Relaxed point defects in Hf6W3Mo2Re6Zn (C2)

Each is one defect in a periodic cell, named by the atoms that it adds and removes. Nearby atoms may have rearranged, and its site needn't be the most stable one. Unless it was free, the lattice is the bulk crystal's, which may come from another functional.

One Hf vacancy (Hf23Mo8Re24W12Zn4), relaxed in r2SCAN:
71
Lattice="0 -10.5405 0 9.1353 5.2703 -0.0002 -3.0489 0 12.9958" pbc="T T T"
W 4.565 -5.265 0.004
W 6.854 -3.944 0.013
W -0.001 -2.632 0
W 6.85 -1.312 0.005
W 6.85 1.321 0.004
Hf 4.562 2.635 1.638
Hf -0.006 -5.273 1.664
Hf 4.568 -2.627 1.656
Hf 0 0.01 1.66
Re 3.037 -5.271 2.191
Re 7.611 -2.63 2.207
Re 3.037 0 2.187
Re 7.611 2.638 2.195
Hf 1.513 -2.632 2.749
Hf 1.506 -7.901 2.755
Hf 6.09 -5.266 2.753
Hf 6.091 -0.008 2.751
Mo 3.808 1.334 4.349
Re -0.77 -9.238 4.399
Re 3.819 -6.622 4.354
Re 1.466 -5.277 4.367
Re -0.739 -3.998 4.357
Mo 3.806 -3.934 4.364
Re 6.071 -2.648 4.416
Re 3.817 -1.36 4.354
Mo -0.751 -1.287 4.367
Re 1.479 0.002 4.352
Re 6.053 2.639 4.352
Mo -0.791 -6.626 4.463
Hf 6.067 0.028 5.945
Hf 1.515 -7.948 5.964
Hf 6.123 -5.262 5.969
Hf 1.489 -2.563 5.979
Zn 3.041 -5.313 6.506
Zn 3.083 -0.041 6.497
Zn 7.589 2.544 6.495
Hf 0.042 -5.233 7.045
Hf 4.53 -2.644 7.039
Hf 4.559 2.659 7.046
Zn -0.034 0.071 7.1
Mo 6.876 -1.359 8.516
Re 0.006 -7.932 8.574
Re 6.866 -3.975 8.591
Re 0.034 -2.63 8.635
Re 2.256 -1.351 8.641
Re 4.625 -0.013 8.638
Mo 2.257 1.311 8.623
Re 6.826 1.253 8.644
Mo 6.869 3.971 8.618
Re 2.266 -6.638 8.653
Re 4.615 -5.28 8.65
Mo 2.277 -3.943 8.664
Hf 4.583 -2.629 10.25
Hf 0 -0.004 10.185
Hf -0.016 -5.283 10.253
Hf 4.572 2.626 10.258
Re -1.525 -7.9 10.777
Re 3.044 -5.274 10.816
Re -1.528 -2.637 10.798
Re 3.045 0.001 10.802
Hf 1.512 -7.909 11.328
Hf 6.095 -5.264 11.33
Hf 1.518 -2.629 11.346
Hf 6.09 -0.008 11.339
W -0.766 -9.219 12.971
W -3.048 -7.902 12.994
W -0.768 -6.587 12.993
W 3.801 -6.584 12.989
W -0.77 -3.945 12.994
W -0.764 -1.308 12.991
W 1.515 0.005 12.988

One W vacancy (Hf24Mo8Re24W11Zn4), relaxed in r2SCAN:
71
Lattice="0 -10.5405 0 9.1353 5.2703 -0.0002 -3.0489 0 12.9958" pbc="T T T"
W 6.953 -3.911 0.016
W 0 -2.633 0
W 2.28 -1.297 0.004
W 6.946 -1.349 0.008
W 4.565 0.004 0.002
W 6.855 1.305 0.005
Hf 4.625 -2.633 1.62
Hf 4.542 2.636 1.625
Hf 0.003 -5.245 1.667
Hf 0.002 -0.028 1.67
Re 7.673 -2.636 2.13
Re 3.028 -5.29 2.158
Re 3.03 0.012 2.163
Re 7.611 2.632 2.177
Hf 6.098 -5.273 2.727
Hf 1.539 -2.638 2.74
Hf 6.097 0.002 2.729
Hf 1.522 -7.909 2.768
Re -0.751 -9.252 4.33
Mo -0.76 -6.591 4.332
Re 3.822 -6.621 4.338
Re -0.744 -3.996 4.346
Mo 3.815 -3.945 4.336
Re 6.047 -2.643 4.345
Re 3.826 -1.356 4.333
Mo 3.815 1.325 4.344
Re 6.05 2.629 4.34
Re 1.481 -5.273 4.354
Mo -0.754 -1.305 4.355
Re 1.484 -0.01 4.35
Hf 1.516 -7.901 5.95
Hf 6.082 -5.261 5.945
Hf 6.086 -0.002 5.946
Hf 1.52 -2.632 5.955
Zn -1.524 -7.95 6.498
Zn 3.044 -5.314 6.499
Zn -1.524 -2.685 6.498
Zn 3.042 -0.044 6.497
Hf 0 -5.272 7.05
Hf 4.57 -2.631 7.046
Hf 4.566 2.639 7.04
Hf 0.004 0.009 7.05
Re 4.602 -5.28 8.645
Re 4.605 -0.003 8.642
Re 6.83 1.274 8.649
Mo 6.84 3.965 8.64
Re 0.039 -7.913 8.651
Re 2.261 -6.626 8.663
Re 6.837 -3.982 8.666
Mo 2.272 -3.946 8.652
Re 0.036 -2.641 8.656
Re 2.265 -1.351 8.658
Mo 6.847 -1.321 8.663
Mo 2.271 1.325 8.66
Hf 4.564 -2.639 10.227
Hf -0.01 -5.269 10.267
Hf -0.011 -0.002 10.268
Hf 4.548 2.633 10.256
Re 3.056 -5.258 10.833
Re -1.525 -2.639 10.818
Re 3.058 -0.02 10.838
Re -1.587 -7.906 10.866
Hf 6.085 -5.298 11.326
Hf 6.083 0.025 11.329
Hf 1.461 -7.903 11.376
Hf 1.545 -2.634 11.37
W -0.867 -9.181 12.979
W -0.859 -6.619 12.987
W 3.806 -6.567 12.991
W 1.522 -5.266 12.994
W -0.769 -3.965 12.991

One Mo vacancy (Hf24Mo7Re24W12Zn4), relaxed in r2SCAN:
71
Lattice="0 -10.5405 0 9.1353 5.2703 -0.0002 -3.0489 0 12.9958" pbc="T T T"
W -0.004 -7.899 0.019
W 2.284 -6.587 0.002
W 6.854 -6.58 0.012
W 4.57 -5.263 0.015
W 2.281 -3.954 0.007
W 6.857 -3.944 0.016
W -0.001 -2.637 0.014
W 2.283 -1.315 0.005
W 6.857 -1.317 0.019
W 4.57 0.001 0.003
W 6.853 1.32 0.006
Hf 4.561 -2.624 1.646
Hf 0.014 -0.001 1.643
Hf 4.572 2.64 1.642
Hf -0.003 -5.277 1.657
Re 3.032 -5.279 2.202
Re 3.043 -0.006 2.191
Re 7.613 2.618 2.204
Re 7.634 -2.601 2.256
Hf 1.521 -7.912 2.728
Hf 6.1 -5.253 2.747
Hf 6.085 -0.005 2.733
Hf 1.507 -2.664 2.754
Re -0.744 -9.21 4.307
Re 3.816 -6.623 4.34
Re -0.723 -4.067 4.348
Re 6.104 -2.612 4.316
Re 3.84 -1.364 4.346
Re 1.471 0 4.346
Mo 3.812 1.328 4.35
Re 6.059 2.625 4.344
Re 1.407 -5.296 4.35
Mo 3.827 -3.942 4.359
Mo -0.762 -1.298 4.36
Hf 1.504 -2.657 5.942
Hf 1.534 -7.889 5.957
Hf 6.087 -5.263 5.968
Hf 6.087 0.025 5.962
Zn -1.503 -7.909 6.423
Zn 3.036 -5.318 6.485
Zn 3.043 -0.042 6.489
Zn 7.606 2.583 6.489
Hf 0.002 -5.251 7.042
Hf 4.566 -2.627 7.037
Hf 0.003 0.007 7.035
Hf 4.568 2.646 7.04
Re 0.026 -7.905 8.602
Re 2.269 -6.619 8.649
Re 4.602 -5.272 8.645
Re 6.832 -3.99 8.642
Mo 2.275 -3.942 8.636
Re 0.035 -2.64 8.637
Re 2.267 -1.35 8.647
Mo 6.847 -1.314 8.609
Re 4.606 -0.009 8.639
Mo 2.269 1.335 8.633
Mo 6.844 3.967 8.645
Re 6.831 1.285 8.652
Hf -0.003 -5.276 10.257
Hf 4.566 -2.639 10.265
Hf -0.001 -0.001 10.257
Hf 4.567 2.632 10.262
Re -1.522 -7.905 10.802
Re 3.042 -5.273 10.818
Re -1.522 -2.639 10.816
Re 3.045 -0.002 10.812
Hf 1.522 -7.903 11.353
Hf 6.087 -5.267 11.357
Hf 1.519 -2.634 11.36
Hf 6.084 -0.004 11.357
W -0.767 -9.219 12.99

One Re vacancy (Hf24Mo8Re23W12Zn4), relaxed in r2SCAN:
71
Lattice="0 -10.5405 0 9.1353 5.2703 -0.0002 -3.0489 0 12.9958" pbc="T T T"
W 2.284 -6.588 0
W 4.566 -5.269 -0.001
W 6.854 -3.95 0.018
W -0.002 -2.631 0.014
W 9.131 -2.637 0.011
W 2.282 -1.313 0.013
W 6.856 -1.321 0.01
W 4.573 -0.004 0.015
W 6.857 1.315 0.026
Hf 4.551 -2.642 1.64
Hf 0.001 0.009 1.632
Hf 4.575 2.626 1.638
Hf 0.012 -5.272 1.65
Re 3.037 -5.272 2.19
Re 7.621 -2.681 2.244
Re 3.034 -0.004 2.198
Re 7.623 2.656 2.211
Hf 1.536 -7.91 2.719
Hf 6.059 -5.275 2.715
Hf 1.501 -2.61 2.754
Hf 6.109 -0.024 2.755
Mo -0.759 -6.664 4.329
Re 3.823 -6.629 4.346
Re 1.462 -5.299 4.348
Re 6.098 -2.689 4.316
Re 3.843 -1.361 4.349
Mo -0.729 -1.183 4.348
Mo 3.809 1.321 4.342
Re 6.068 2.648 4.339
Re -0.745 -4.002 4.351
Mo 3.82 -3.936 4.35
Re 1.434 0.026 4.352
Hf 1.498 -2.597 5.93
Hf 1.578 -7.898 5.979
Hf 6.04 -5.295 5.984
Hf 6.096 0.01 5.958
Zn 7.603 -2.722 6.443
Zn 3.039 -5.318 6.49
Zn -1.514 -2.66 6.476
Zn 3.051 -0.042 6.49
Hf 0.003 -5.264 7.026
Hf 4.56 -2.623 7.041
Hf 4.575 2.632 7.044
Hf 0.024 -0.008 7.061
Re 0.03 -7.92 8.604
Re 2.26 -6.633 8.638
Re 4.603 -5.277 8.639
Re 6.836 -3.99 8.619
Mo 2.276 -3.947 8.641
Re 0.037 -2.648 8.633
Re 2.271 -1.36 8.641
Mo 6.843 -1.309 8.636
Re 4.607 -0.013 8.647
Re 6.838 1.274 8.642
Mo 6.846 3.952 8.646
Mo 2.283 1.317 8.65
Hf -0.002 -5.278 10.255
Hf 4.565 -2.639 10.265
Hf -0.001 -0.004 10.26
Hf 4.568 2.627 10.263
Re -1.523 -7.917 10.798
Re 3.044 -5.277 10.809
Re -1.524 -2.64 10.813
Re 3.043 -0.007 10.818
Hf 1.523 -7.909 11.35
Hf 6.085 -5.268 11.352
Hf 1.519 -2.636 11.359
Hf 6.087 -0.004 11.358
W -0.764 -9.22 12.981
W 3.802 -6.587 12.986
W -0.771 -3.951 12.99

One Zn vacancy (Hf24Mo8Re24W12Zn3), relaxed in r2SCAN:
71
Lattice="0 -10.5405 0 9.1353 5.2703 -0.0002 -3.0489 0 12.9958" pbc="T T T"
W 0 -7.903 0
W 4.568 -5.266 -0.001
W 6.854 -3.947 0.015
W 0 -2.634 0
W 2.284 -1.312 0.004
W 6.853 -1.316 0.007
W 4.568 0.004 0.001
W 6.853 1.32 0.005
Hf 4.563 2.635 1.64
Hf -0.004 -5.28 1.661
Hf 4.569 -2.633 1.656
Hf -0.002 0.008 1.653
Re 3.037 -5.275 2.183
Re 7.613 -2.63 2.211
Re 3.041 -0.002 2.184
Re 7.611 2.629 2.186
Hf 6.086 -5.268 2.744
Hf 1.516 -2.64 2.737
Hf 1.505 -7.905 2.753
Hf 6.094 -0.013 2.752
Re 3.817 -6.623 4.344
Mo 3.808 1.331 4.346
Re 6.05 2.632 4.345
Re -0.77 -9.246 4.404
Re 1.466 -5.282 4.356
Re -0.745 -4.005 4.354
Mo 3.808 -3.937 4.352
Re 6.071 -2.65 4.418
Re 3.817 -1.359 4.351
Mo -0.755 -1.302 4.353
Re 1.476 -0.005 4.353
Mo -0.794 -6.632 4.472
Hf 1.518 -2.622 5.947
Hf 6.063 0.043 5.949
Hf 1.543 -7.899 5.964
Hf 6.08 -5.272 5.958
Zn 3.042 -5.307 6.497
Zn -1.524 -2.672 6.498
Zn 3.044 -0.037 6.498
Hf 0.023 -5.228 7.047
Hf 4.544 -2.629 7.032
Hf 0.006 -0.002 7.038
Hf 4.569 2.648 7.049
Mo 6.88 -1.362 8.524
Re 0.015 -7.921 8.577
Re 2.269 -6.629 8.645
Re 4.61 -5.276 8.643
Re 6.856 -3.976 8.591
Mo 2.278 -3.939 8.65
Re 4.62 -0.012 8.639
Mo 2.278 1.333 8.643
Re 6.832 1.266 8.642
Mo 6.842 3.968 8.643
Re 0.036 -2.638 8.651
Re 2.269 -1.352 8.651
Hf -0.008 -5.283 10.244
Hf 4.581 -2.635 10.243
Hf 0 0.002 10.252
Hf 4.57 2.631 10.259
Re -1.526 -7.901 10.785
Re 3.046 -5.273 10.812
Re -1.525 -2.641 10.81
Re 3.049 -0.005 10.812
Hf 1.517 -7.903 11.34
Hf 6.088 -5.262 11.343
Hf 6.09 -0.009 11.335
Hf 1.524 -2.635 11.356
W -0.768 -9.217 12.98
W -0.767 -6.586 12.989
W 3.803 -6.582 12.992
W -0.767 -3.95 12.99
